Relaxed structures: Fm-3m Al(111) on P63/mmc Tc(0001)

1 cell of Al(111) on 1 of Tc(0001), with [01-1] along [11-20]; the film is strained by −2.8% and −2.8% in the plane and +2.3% along its normal. The learned potential PET-MAD placed the film on the substrate, for up to three pairs of terminations. DFT then relaxed up to 6 Å on each side of the interface, with the rest of the substrate held and the rest of the film rigid, and the same atoms of each slab alone.

The interface (Al6Tc6), relaxed in r2SCAN+rVV10:
12
Lattice="2.7333 0 0 -1.3667 2.3671 0 0 0 38.4" pbc="T T F"
Tc 0.005 1.581 6.878
Tc 1.372 0.795 8.975
Tc 0.001 1.576 11.183
Tc 1.379 0.783 13.299
Tc 0.005 1.575 15.577
Tc 1.374 0.785 17.65
Al 0.008 1.574 19.814
Al 2.729 0.004 22.163
Al 1.354 0.798 24.504
Al -0.013 1.587 26.854
Al 2.726 0.008 29.206
Al 1.361 0.792 31.575

The strained slab of Fm-3m Al(111) alone (Al6), relaxed in r2SCAN+rVV10:
6
Lattice="2.7333 0 0 -1.3667 2.3671 0 0 0 25.6" pbc="T T F"
Al 0.009 1.576 6.875
Al -1.355 2.366 9.269
Al 1.371 0.795 11.623
Al 0.004 1.584 13.973
Al 0.009 0.005 16.325
Al 1.378 0.79 18.693
